Relaxed structures: P-31m CaSb2O6(10-11) on I41/a SrMoO4(101)

1 cell of CaSb2O6(10-11) on 1 of SrMoO4(101), with [1-210] along [010]; the film is strained by +2.6% and −3.3% in the plane and +0.2% along its normal. The learned potential PET-MAD placed the film on the substrate, for up to three pairs of terminations. DFT then relaxed up to 6 Å on each side of the interface, with the rest of the substrate held and the rest of the film rigid, and the same atoms of each slab alone.

The interface (6 Ca, 8 Mo, 68 O, 12 Sb and 8 Sr atoms), relaxed in r2SCAN+rVV10:
102
Lattice="5.3917 0 0 2.6959 6.5289 0 0 0 53.76" pbc="T T F"
O 7.036 6.128 7.3
Sr 2.756 1.499 7.602
O 3.316 3.852 7.677
O 6.064 2.803 8.213
Mo 2.7 5.306 8.443
O 4.093 6.385 8.766
O 4.121 1.33 9.587
Mo 5.401 2.548 9.813
O 7.281 4.925 9.99
O 4.631 3.967 10.554
O 1.332 1.981 10.858
Sr 5.389 6.34 11.016
Sr 2.696 3.671 12.236
O 4.12 1.541 12.365
O 3.457 6.074 12.71
O 6.153 5.152 13.128
Mo 5.392 0.963 13.463
O 1.272 2.17 13.752
O 4.12 3.577 14.402
Mo 5.392 4.784 14.691
O 4.63 0.596 15.026
O 4.63 6.202 15.445
O 6.663 4.206 15.789
Sr 2.696 2.076 15.919
Sr 2.696 5.897 17.146
O 4.12 3.768 17.276
O 0.761 1.772 17.62
O 3.457 0.849 18.039
Mo 5.392 3.189 18.374
O 6.663 4.396 18.663
O 4.12 5.803 19.313
Mo 2.696 0.482 19.602
O 4.63 2.822 19.937
O 1.935 1.899 20.355
O 6.657 6.436 20.703
Sr 2.699 4.306 20.834
Sr 5.378 1.587 22.036
O 4.089 6.014 22.244
O 6.092 4.041 22.448
O 3.44 2.956 22.938
Mo 5.387 5.434 23.313
O 3.894 0.19 23.648
O 1.27 1.588 24.267
Mo 2.589 2.742 24.466
O 4.6 5.066 24.84
O 1.857 4.244 24.877
Sr 2.681 6.442 25.756
O 3.678 2.233 25.889
O 1.477 1.373 27.305
O 2.417 4.26 27.575
Sb 3.089 2.509 27.831
O 4.171 0.724 28.084
O 4.845 3.107 28.623
Ca 5.951 5.121 28.623
Sb 5.843 1.427 28.995
O 3.846 6.142 29.462
O 2.147 2.296 29.615
O 6.862 5.076 30.715
O 5.112 1.259 30.849
Sb 3.155 5.994 31.31
O 4.178 4.307 31.574
Ca 3.134 2.25 31.813
O 2.139 0.177 32.14
Sb 5.849 5.02 32.42
O 6.549 3.204 32.82
O 7.543 5.902 33.031
O 4.151 2.137 34.052
O 5.144 4.833 34.263
Sb 5.844 3.021 34.677
O 1.47 1.338 34.946
Ca 3.151 5.802 35.225
O 2.137 3.737 35.505
Sb 3.154 2.053 35.773
O 3.853 0.24 36.188
O 4.847 2.938 36.398
O 4.151 5.702 37.419
O 2.448 1.87 37.63
Sb 3.148 0.058 38.045
O 6.862 4.903 38.313
Ca 5.847 2.838 38.592
O 4.833 0.773 38.872
Sb 3.154 5.618 39.14
O 3.853 3.806 39.555
O 4.847 6.503 39.766
O 1.455 2.738 40.786
O 2.448 5.435 40.997
Sb 3.148 3.623 41.412
O 4.168 1.932 41.666
Ca 5.833 6.406 41.917
O 4.836 4.332 42.235
Sb 5.845 2.636 42.516
O 1.194 0.844 42.979
O 2.152 3.521 43.135
O 6.865 6.289 44.023
O 5.136 2.477 44.368
Sb 0.424 0.653 44.829
O 4.073 5.428 45.113
Ca 2.978 3.391 45.323
O 2.133 1.223 45.713
Sb 5.895 6.035 45.708
O 6.512 4.389 46.318
O 4.688 0.622 46.433

The strained slab of P-31m CaSb2O6(10-11) alone (6 Ca, 36 O and 12 Sb atoms), relaxed in r2SCAN+rVV10:
54
Lattice="5.3917 0 0 2.6959 6.5289 0 0 0 33.6" pbc="T T F"
O 1.613 1.504 7.297
O 2.496 4.251 7.41
O 4.177 0.898 7.999
Sb 3.105 2.608 8.015
Ca 6.013 5.262 8.378
O 4.922 3.22 8.618
Sb 5.877 1.474 8.895
O 3.853 6.181 9.348
O 2.136 2.366 9.698
O 6.841 5.137 10.576
O 5.112 1.283 10.739
Sb 3.149 6.018 11.196
O 4.159 4.325 11.475
Ca 3.165 2.247 11.799
O 2.13 0.19 12.042
Sb 5.845 5.033 12.296
O 6.548 3.22 12.713
O 7.542 5.917 12.923
O 4.15 2.152 13.944
O 5.143 4.849 14.155
Sb 5.843 3.037 14.57
O 1.469 1.353 14.838
Ca 3.15 5.818 15.117
O 2.136 3.752 15.397
Sb 3.153 2.068 15.665
O 3.852 0.256 16.08
O 4.846 2.953 16.291
O 4.15 5.717 17.311
O 2.447 1.885 17.522
Sb 3.147 0.073 17.937
O 6.861 4.918 18.205
Ca 5.846 2.854 18.484
O 4.832 0.788 18.764
Sb 3.153 5.633 19.033
O 3.853 3.821 19.447
O 4.846 6.519 19.658
O 1.454 2.754 20.678
O 2.447 5.45 20.889
Sb 3.147 3.638 21.304
O 4.167 1.948 21.559
Ca 5.832 6.421 21.809
O 4.835 4.347 22.127
Sb 5.844 2.651 22.408
O 1.193 0.859 22.872
O 2.151 3.537 23.027
O 6.864 6.304 23.915
O 5.135 2.492 24.26
Sb 0.423 0.668 24.721
O 4.072 5.443 25.006
Ca 2.977 3.407 25.215
O 2.132 1.239 25.605
Sb 5.894 6.05 25.6
O 6.511 4.405 26.21
O 4.687 0.637 26.325
